Relaxed structures from a DFT study of CF2O adsorbed on Mo(110)

They can include metastable forms and reference structures, such as a clean host or a free molecule. Learned potentials proposed many of the starting structures, and made any amorphous part.

A slab (CF2Mo64O), relaxed in rev-vdW-DF2 with the first 32 atoms held:
68
Lattice="10.9074 0 0 -3.6358 10.2836 0 0 0 22.5" pbc="T T F"
Mo 0 0 6
Mo 2.727 0 6
Mo 5.454 0 6
Mo 8.181 0 6
Mo -0.909 2.571 6
Mo 1.818 2.571 6
Mo 4.545 2.571 6
Mo 7.272 2.571 6
Mo -1.818 5.142 6
Mo 0.909 5.142 6
Mo 3.636 5.142 6
Mo 6.363 5.142 6
Mo -2.727 7.713 6
Mo 0 7.713 6
Mo 2.727 7.713 6
Mo 5.454 7.713 6
Mo 0.909 1.285 8.226
Mo 3.636 1.285 8.226
Mo 6.363 1.285 8.226
Mo 9.089 1.285 8.226
Mo 0 3.856 8.226
Mo 2.727 3.856 8.226
Mo 5.454 3.856 8.226
Mo 8.181 3.856 8.226
Mo -0.909 6.427 8.226
Mo 1.818 6.427 8.226
Mo 4.545 6.427 8.226
Mo 7.272 6.427 8.226
Mo -1.818 8.998 8.226
Mo 0.909 8.998 8.226
Mo 3.636 8.998 8.226
Mo 6.363 8.998 8.226
Mo 1.791 2.541 10.413
Mo 0.914 5.13 10.446
Mo 5.456 0.005 10.46
Mo 8.178 0.001 10.466
Mo 4.525 2.577 10.481
Mo 7.263 2.577 10.465
Mo 9.992 2.567 10.457
Mo -1.815 5.139 10.452
Mo 6.353 5.148 10.483
Mo 3.612 5.16 10.497
Mo -2.722 7.713 10.466
Mo 0.035 7.692 10.481
Mo 2.733 7.708 10.458
Mo 5.456 7.726 10.454
Mo -0.901 10.276 10.467
Mo 7.27 10.274 10.464
Mo 0.919 1.29 12.582
Mo 3.652 1.267 12.591
Mo 6.356 1.322 12.603
Mo 9.086 1.288 12.592
Mo -0.001 3.845 12.59
Mo 2.674 3.891 12.613
Mo 8.204 3.865 12.606
Mo -0.898 6.413 12.567
Mo 7.315 6.439 12.567
Mo 4.492 6.494 12.627
Mo -1.831 9.021 12.598
Mo 0.929 9.028 12.578
Mo 3.669 8.992 12.588
Mo 6.379 9.005 12.606
Mo 5.535 3.847 12.67
Mo 1.793 6.444 12.879
C 3.821 4.265 14.334
O 4.823 5.127 14.338
F 1.695 6.65 14.768
F 3.656 3.712 15.554

A slab (CF2Mo64O), relaxed in rev-vdW-DF2 with the first 32 atoms held:
68
Lattice="10.9074 0 0 -3.6358 10.2836 0 0 0 22.5" pbc="T T F"
Mo 0 0 6
Mo 2.727 0 6
Mo 5.454 0 6
Mo 8.181 0 6
Mo -0.909 2.571 6
Mo 1.818 2.571 6
Mo 4.545 2.571 6
Mo 7.272 2.571 6
Mo -1.818 5.142 6
Mo 0.909 5.142 6
Mo 3.636 5.142 6
Mo 6.363 5.142 6
Mo -2.727 7.713 6
Mo 0 7.713 6
Mo 2.727 7.713 6
Mo 5.454 7.713 6
Mo 0.909 1.285 8.226
Mo 3.636 1.285 8.226
Mo 6.363 1.285 8.226
Mo 9.089 1.285 8.226
Mo 0 3.856 8.226
Mo 2.727 3.856 8.226
Mo 5.454 3.856 8.226
Mo 8.181 3.856 8.226
Mo -0.909 6.427 8.226
Mo 1.818 6.427 8.226
Mo 4.545 6.427 8.226
Mo 7.272 6.427 8.226
Mo -1.818 8.998 8.226
Mo 0.909 8.998 8.226
Mo 3.636 8.998 8.226
Mo 6.363 8.998 8.226
Mo 0.013 0.002 10.444
Mo 2.736 0 10.443
Mo 0.897 5.117 10.437
Mo -2.727 7.712 10.446
Mo 8.179 0.029 10.451
Mo -0.908 2.576 10.466
Mo 1.825 2.563 10.459
Mo 4.552 2.568 10.454
Mo 7.261 2.583 10.466
Mo 3.629 5.147 10.473
Mo 9.082 5.145 10.463
Mo 6.349 5.15 10.46
Mo 0.012 7.701 10.483
Mo 2.727 7.705 10.491
Mo 5.45 7.723 10.463
Mo 1.845 10.278 10.502
Mo 0.927 1.276 12.592
Mo 3.663 1.256 12.597
Mo 9.139 1.331 12.552
Mo 2.721 3.842 12.597
Mo 5.459 3.839 12.603
Mo 0.008 3.875 12.589
Mo 8.173 3.869 12.597
Mo -0.971 6.403 12.585
Mo 7.245 6.436 12.594
Mo -1.788 8.989 12.591
Mo 0.842 8.988 12.627
Mo 6.391 9.001 12.583
Mo 6.291 1.349 12.692
Mo 1.805 6.306 12.67
Mo 4.505 6.472 12.654
Mo 3.836 9.109 12.712
C 3.201 7.489 14.138
O 1.869 7.851 14.142
F 6.99 0.205 14.305
F 3.599 7.244 15.42

A slab (CF2Mo64O), relaxed in rev-vdW-DF2 with the first 32 atoms held:
68
Lattice="10.9074 0 0 -3.6358 10.2836 0 0 0 22.5" pbc="T T F"
Mo 0 0 6
Mo 2.727 0 6
Mo 5.454 0 6
Mo 8.181 0 6
Mo -0.909 2.571 6
Mo 1.818 2.571 6
Mo 4.545 2.571 6
Mo 7.272 2.571 6
Mo -1.818 5.142 6
Mo 0.909 5.142 6
Mo 3.636 5.142 6
Mo 6.363 5.142 6
Mo -2.727 7.713 6
Mo 0 7.713 6
Mo 2.727 7.713 6
Mo 5.454 7.713 6
Mo 0.909 1.285 8.226
Mo 3.636 1.285 8.226
Mo 6.363 1.285 8.226
Mo 9.089 1.285 8.226
Mo 0 3.856 8.226
Mo 2.727 3.856 8.226
Mo 5.454 3.856 8.226
Mo 8.181 3.856 8.226
Mo -0.909 6.427 8.226
Mo 1.818 6.427 8.226
Mo 4.545 6.427 8.226
Mo 7.272 6.427 8.226
Mo -1.818 8.998 8.226
Mo 0.909 8.998 8.226
Mo 3.636 8.998 8.226
Mo 6.363 8.998 8.226
Mo 8.181 0.001 10.446
Mo -2.708 7.733 10.437
Mo 2.73 7.705 10.443
Mo 1.82 10.271 10.444
Mo 10.902 0.006 10.463
Mo 1.803 2.577 10.467
Mo 4.518 2.563 10.453
Mo 7.261 2.571 10.463
Mo 9.986 2.581 10.46
Mo 0.914 5.136 10.454
Mo 3.65 5.119 10.501
Mo 6.371 5.144 10.491
Mo 9.082 5.146 10.472
Mo 0.009 7.709 10.46
Mo 5.469 7.705 10.482
Mo -0.913 10.282 10.466
Mo 3.611 1.223 12.553
Mo 0.895 1.287 12.597
Mo 6.372 1.256 12.584
Mo 9.072 1.307 12.595
Mo 0.017 3.857 12.604
Mo -0.898 6.437 12.597
Mo 1.856 6.411 12.597
Mo 4.533 6.491 12.626
Mo -1.832 8.985 12.588
Mo 0.922 8.986 12.593
Mo 3.655 8.973 12.591
Mo 6.364 9.064 12.585
Mo 5.415 3.632 12.708
Mo 2.643 3.903 12.691
Mo 8.125 3.877 12.656
Mo 7.382 6.481 12.669
C 6.742 4.77 14.141
O 5.944 5.895 14.142
F 3.953 3.614 14.303
F 7.102 4.48 15.423

A slab (CF2Mo64O), relaxed in rev-vdW-DF2 with the first 32 atoms held:
68
Lattice="10.9074 0 0 -3.6358 10.2836 0 0 0 22.5" pbc="T T F"
Mo 0 0 6
Mo 2.727 0 6
Mo 5.454 0 6
Mo 8.181 0 6
Mo -0.909 2.571 6
Mo 1.818 2.571 6
Mo 4.545 2.571 6
Mo 7.272 2.571 6
Mo -1.818 5.142 6
Mo 0.909 5.142 6
Mo 3.636 5.142 6
Mo 6.363 5.142 6
Mo -2.727 7.713 6
Mo 0 7.713 6
Mo 2.727 7.713 6
Mo 5.454 7.713 6
Mo 0.909 1.285 8.226
Mo 3.636 1.285 8.226
Mo 6.363 1.285 8.226
Mo 9.089 1.285 8.226
Mo 0 3.856 8.226
Mo 2.727 3.856 8.226
Mo 5.454 3.856 8.226
Mo 8.181 3.856 8.226
Mo -0.909 6.427 8.226
Mo 1.818 6.427 8.226
Mo 4.545 6.427 8.226
Mo 7.272 6.427 8.226
Mo -1.818 8.998 8.226
Mo 0.909 8.998 8.226
Mo 3.636 8.998 8.226
Mo 6.363 8.998 8.226
Mo 7.287 2.588 10.438
Mo -0.011 7.692 10.438
Mo 0.002 0.001 10.457
Mo 8.18 0.002 10.472
Mo -0.904 2.571 10.466
Mo 1.825 2.566 10.456
Mo 4.552 2.563 10.476
Mo -1.819 5.143 10.464
Mo 0.911 5.138 10.466
Mo 3.636 5.139 10.458
Mo 6.361 5.144 10.462
Mo 2.725 7.713 10.472
Mo 5.443 7.72 10.462
Mo 8.178 7.714 10.462
Mo -0.899 10.279 10.476
Mo 1.829 10.276 10.483
Mo 0.946 1.265 12.604
Mo 3.582 1.324 12.647
Mo 6.41 1.327 12.612
Mo 9.088 1.291 12.587
Mo 2.759 3.829 12.604
Mo 0 3.857 12.589
Mo 5.454 3.878 12.594
Mo 8.178 3.862 12.595
Mo -0.915 6.428 12.595
Mo 1.812 6.427 12.587
Mo 4.53 6.44 12.599
Mo 7.278 6.423 12.601
Mo 0.886 8.939 12.611
Mo -1.838 8.991 12.594
Mo 6.346 9.008 12.599
Mo 3.662 8.98 12.723
O 5.023 0.3 14.021
C 2.5 9.805 14.5
F 6.845 0.366 15.356
F 1.954 8.86 15.367

A slab (CF2Mo64O), relaxed in rev-vdW-DF2 with the first 32 atoms held:
68
Lattice="10.9074 0 0 -3.6358 10.2836 0 0 0 22.5" pbc="T T F"
Mo 0 0 6
Mo 2.727 0 6
Mo 5.454 0 6
Mo 8.181 0 6
Mo -0.909 2.571 6
Mo 1.818 2.571 6
Mo 4.545 2.571 6
Mo 7.272 2.571 6
Mo -1.818 5.142 6
Mo 0.909 5.142 6
Mo 3.636 5.142 6
Mo 6.363 5.142 6
Mo -2.727 7.713 6
Mo 0 7.713 6
Mo 2.727 7.713 6
Mo 5.454 7.713 6
Mo 0.909 1.285 8.226
Mo 3.636 1.285 8.226
Mo 6.363 1.285 8.226
Mo 9.089 1.285 8.226
Mo 0 3.856 8.226
Mo 2.727 3.856 8.226
Mo 5.454 3.856 8.226
Mo 8.181 3.856 8.226
Mo -0.909 6.427 8.226
Mo 1.818 6.427 8.226
Mo 4.545 6.427 8.226
Mo 7.272 6.427 8.226
Mo -1.818 8.998 8.226
Mo 0.909 8.998 8.226
Mo 3.636 8.998 8.226
Mo 6.363 8.998 8.226
Mo 2.725 0 10.449
Mo 6.362 5.142 10.442
Mo 2.714 7.694 10.445
Mo 8.172 7.714 10.447
Mo 10.901 -0.001 10.469
Mo -0.891 2.591 10.463
Mo 1.822 2.574 10.456
Mo 4.552 2.57 10.461
Mo 7.286 2.576 10.482
Mo -1.818 5.141 10.48
Mo 0.919 5.141 10.459
Mo 3.64 5.138 10.463
Mo -0.007 7.711 10.467
Mo 5.443 7.721 10.476
Mo 1.818 10.277 10.47
Mo 4.544 10.28 10.479
Mo 0.994 1.253 12.597
Mo 3.649 1.28 12.597
Mo 9.147 1.337 12.625
Mo 0.056 3.803 12.63
Mo 5.491 3.835 12.608
Mo 2.679 3.861 12.612
Mo 8.102 3.942 12.636
Mo 1.824 6.422 12.599
Mo 4.546 6.388 12.581
Mo 7.263 6.439 12.606
Mo -0.908 6.457 12.572
Mo 3.563 8.948 12.642
Mo -1.857 9.011 12.607
Mo 0.894 8.991 12.594
Mo 6.393 8.994 12.637
Mo 6.359 1.266 12.665
O 5.083 9.868 14.14
C 7.625 0.397 14.171
F 9.412 3.204 14.151
F 7.333 0.696 15.463
